Relaxed crystal structures

UOs2 (P63/mmc), relaxed in r2SCAN:
{"group": "P6_3/mmc", "cell": {"a": 5.333, "c": 8.622}, "sites": [["U", "4f", "1/3", "2/3", 0.0694], ["Os", "2a", 0, 0, 0], ["Os", "6h", 0.83, 0.66, 0.25]]}

UNi2 (P63/mmc), relaxed in r2SCAN:
{"group": "P6_3/mmc", "cell": {"a": 4.896, "c": 8.204}, "sites": [["U", "4f", "1/3", "2/3", 0.0585], ["Ni", "2a", 0, 0, 0], ["Ni", "6h", 0.8348, 0.6696, 0.25]]}

UNi2 (P63/mmc), relaxed in PBE:
{"group": "P6_3/mmc", "cell": {"a": 4.926, "c": 8.255}, "sites": [["U", "4f", "1/3", "2/3", 0.0555], ["Ni", "2a", 0, 0, 0], ["Ni", "6h", 0.8346, 0.6692, 0.25]]}

U2Ni3Be (P63/mmc), relaxed in r2SCAN:
{"group": "P6_3/mmc", "cell": {"a": 5.065, "c": 7.516}, "sites": [["U", "4f", "1/3", "2/3", 0.071], ["Be", "2a", 0, 0, 0], ["Ni", "6h", 0.8356, 0.6712, 0.25]]}

U2NiBe3 (P63/mmc), relaxed in r2SCAN:
{"group": "P6_3/mmc", "cell": {"a": 5.007, "c": 7.493}, "sites": [["U", "4f", "1/3", "2/3", 0.0663], ["Ni", "2a", 0, 0, 0], ["Be", "6h", 0.8523, 0.7046, 0.25]]}

U2Mn3Si (P63/mmc), no spin, relaxed in r2SCAN:
{"group": "P6_3/mmc", "cell": {"a": 5.012, "c": 7.867}, "sites": [["U", "4f", "1/3", "2/3", 0.0844], ["Si", "2a", 0, 0, 0], ["Mn", "6h", 0.8297, 0.6594, 0.25]]}

U2Ni3B (P63/mmc), relaxed in r2SCAN:
{"group": "P6_3/mmc", "cell": {"a": 5.019, "c": 7.32}, "sites": [["U", "4f", "1/3", "2/3", 0.0692], ["B", "2a", 0, 0, 0], ["Ni", "6h", 0.8387, 0.6774, 0.25]]}

UOs (P63/mmc), relaxed in r2SCAN:
{"group": "P6_3/mmc", "cell": {"a": 5.769, "c": 8.031}, "sites": [["U", "4f", "1/3", "2/3", 0.0731], ["U", "2a", 0, 0, 0], ["Os", "6h", 0.8299, 0.6598, 0.25]]}

UNi (P63/mmc), relaxed in r2SCAN:
{"group": "P6_3/mmc", "cell": {"a": 5.655, "c": 7.615}, "sites": [["U", "4f", "1/3", "2/3", 0.0771], ["U", "2a", 0, 0, 0], ["Ni", "6h", 0.8103, 0.6206, 0.25]]}
